Relaxed structures: P63/mmc Lu(0001) on Im-3m K(110)

15 cells of Lu(0001) on 8 of K(110), with [11-20] along [001]; the film is strained by +1.0% and −1.0% in the plane and +0.0% along its normal. The learned potential PET-MAD placed the film on the substrate, for up to three pairs of terminations. DFT then relaxed up to 6 Å on each side of the interface, with the rest of the substrate held and the rest of the film rigid, and the same atoms of each slab alone.

The interface (K32Lu75), relaxed in r2SCAN+rVV10:
107
Lattice="-6.1246 -8.6614 0 9.1868 -12.9921 0 0 0 38.4" pbc="T T F"
K 3.064 -15.159 6.587
K -3.061 -10.828 6.587
K 1.532 -10.828 6.587
K 6.126 -10.828 6.587
K -4.592 -6.497 6.587
K 0.001 -6.497 6.587
K 4.595 -6.497 6.587
K -1.53 -2.167 6.587
K 1.531 -17.323 10.331
K 0 -12.992 10.331
K 4.593 -12.992 10.331
K -1.531 -8.661 10.331
K 3.062 -8.661 10.331
K -3.062 -4.331 10.331
K 1.531 -4.331 10.331
K 0 0 10.331
K 4.571 -19.489 13.998
K 3.043 -15.155 13.969
K 7.639 -15.146 13.958
K -3.075 -10.81 13.993
K 1.518 -10.814 13.98
K 6.11 -10.816 13.969
K -0.026 -6.487 13.96
K 4.577 -6.481 13.954
K 1.554 -17.338 17.695
K 0.064 -13.058 17.688
K 4.618 -13.01 17.664
K -1.397 -8.688 17.724
K 3.158 -8.661 17.671
K 1.593 -4.417 17.657
K -3.006 -4.315 17.673
K 0.004 -0.09 17.718
Lu 4.329 -15.363 21.148
Lu 3.52 -6.107 21.121
Lu 0.028 -5.841 21.135
Lu -1.367 -2.644 21.133
Lu 0.859 -15.064 21.188
Lu 6.399 -12.46 21.194
Lu 2.871 -12.156 21.183
Lu -4.037 -11.562 21.201
Lu 4.962 -9.3 21.183
Lu 1.433 -8.995 21.201
Lu 2.311 -18.261 21.274
Lu -0.607 -11.842 21.25
Lu -2.037 -8.695 21.339
Lu -5.456 -8.409 21.331
Lu -3.435 -5.561 21.251
Lu 4.094 -17.338 23.905
Lu 0.616 -17.056 23.896
Lu 6.136 -14.466 23.872
Lu 2.664 -14.171 23.876
Lu -0.812 -13.886 23.881
Lu 8.161 -11.572 23.928
Lu 4.701 -11.287 23.883
Lu 1.231 -10.992 23.896
Lu -2.25 -10.709 23.926
Lu 3.278 -8.107 23.869
Lu -0.19 -7.81 23.907
Lu -3.674 -7.518 23.949
Lu 1.849 -4.939 23.863
Lu -1.615 -4.642 23.879
Lu 0.411 -1.767 23.907
Lu 2.281 -18.231 26.608
Lu 4.323 -15.344 26.608
Lu 0.852 -15.055 26.608
Lu 6.364 -12.457 26.608
Lu 2.894 -12.168 26.608
Lu -0.577 -11.879 26.608
Lu -4.048 -11.59 26.608
Lu 4.935 -9.281 26.608
Lu 1.465 -8.992 26.608
Lu -2.006 -8.703 26.608
Lu -5.477 -8.415 26.608
Lu 3.506 -6.105 26.608
Lu 0.036 -5.816 26.608
Lu -3.435 -5.527 26.608
Lu -1.394 -2.64 26.608
Lu 4.09 -17.344 29.322
Lu 0.619 -17.056 29.322
Lu 6.131 -14.457 29.322
Lu 2.661 -14.168 29.322
Lu -0.81 -13.88 29.322
Lu 8.173 -11.57 29.322
Lu 4.702 -11.281 29.322
Lu 1.232 -10.993 29.322
Lu -2.239 -10.704 29.322
Lu 3.273 -8.105 29.322
Lu -0.197 -7.817 29.322
Lu -3.668 -7.528 29.322
Lu 1.844 -4.93 29.322
Lu -1.627 -4.641 29.322
Lu 0.415 -1.754 29.322
Lu 2.276 -18.24 31.946
Lu 4.318 -15.353 31.946
Lu 0.847 -15.064 31.946
Lu 6.359 -12.466 31.946
Lu 2.889 -12.177 31.946
Lu -0.582 -11.888 31.946
Lu 4.93 -9.29 31.946
Lu 1.46 -9.001 31.946
Lu -2.011 -8.712 31.946
Lu -5.481 -8.424 31.946
Lu 3.501 -6.114 31.946
Lu 0.031 -5.825 31.946
Lu -3.44 -5.536 31.946
Lu 2.072 -2.938 31.946
Lu -1.399 -2.649 31.946

The strained slab of P63/mmc Lu(0001) alone (Lu75), relaxed in r2SCAN+rVV10:
75
Lattice="-6.1246 -8.6614 0 9.1868 -12.9921 0 0 0 24" pbc="T T F"
Lu 2.296 -18.242 6.587
Lu 4.337 -15.355 6.592
Lu 0.868 -15.066 6.588
Lu 6.379 -12.468 6.59
Lu 2.908 -12.18 6.591
Lu -0.562 -11.89 6.589
Lu -4.033 -11.603 6.589
Lu 4.95 -9.292 6.596
Lu 1.479 -9.003 6.587
Lu -1.991 -8.714 6.593
Lu -5.461 -8.425 6.594
Lu 3.521 -6.116 6.589
Lu 0.05 -5.827 6.59
Lu -3.421 -5.539 6.588
Lu -1.379 -2.652 6.591
Lu 4.105 -17.354 9.274
Lu 0.635 -17.065 9.275
Lu 6.147 -14.466 9.275
Lu 2.676 -14.178 9.276
Lu -0.795 -13.889 9.274
Lu 8.188 -11.579 9.274
Lu 4.717 -11.291 9.276
Lu 1.246 -11.002 9.274
Lu -2.224 -10.713 9.275
Lu 3.288 -8.114 9.275
Lu -0.182 -7.826 9.275
Lu -3.653 -7.536 9.277
Lu 1.859 -4.939 9.275
Lu -1.611 -4.65 9.274
Lu 0.43 -1.763 9.275
Lu 2.297 -18.24 12.005
Lu 4.339 -15.353 12.005
Lu 0.868 -15.064 12.005
Lu 6.38 -12.466 12.005
Lu 2.91 -12.177 12.005
Lu -0.561 -11.888 12.005
Lu -4.032 -11.599 12.005
Lu 4.951 -9.29 12.005
Lu 1.481 -9.001 12.005
Lu -1.99 -8.712 12.005
Lu -5.461 -8.423 12.005
Lu 3.522 -6.114 12.005
Lu 0.052 -5.825 12.005
Lu -3.419 -5.536 12.005
Lu -1.378 -2.649 12.005
Lu 4.106 -17.353 14.719
Lu 0.635 -17.064 14.719
Lu 6.147 -14.466 14.719
Lu 2.677 -14.177 14.719
Lu -0.794 -13.889 14.719
Lu 8.189 -11.579 14.719
Lu 4.718 -11.29 14.719
Lu 1.248 -11.001 14.719
Lu -2.223 -10.713 14.719
Lu 3.289 -8.114 14.719
Lu -0.182 -7.826 14.719
Lu -3.652 -7.537 14.719
Lu 1.86 -4.938 14.719
Lu -1.611 -4.65 14.719
Lu 0.431 -1.763 14.719
Lu 2.292 -18.249 17.344
Lu 4.334 -15.361 17.344
Lu 0.863 -15.073 17.344
Lu 6.375 -12.474 17.344
Lu 2.905 -12.186 17.344
Lu -0.566 -11.897 17.344
Lu -4.036 -11.608 17.344
Lu 4.946 -9.299 17.344
Lu 1.476 -9.01 17.344
Lu -1.995 -8.721 17.344
Lu -5.465 -8.432 17.344
Lu 3.517 -6.123 17.344
Lu 0.047 -5.834 17.344
Lu -3.424 -5.545 17.344
Lu -1.383 -2.658 17.344
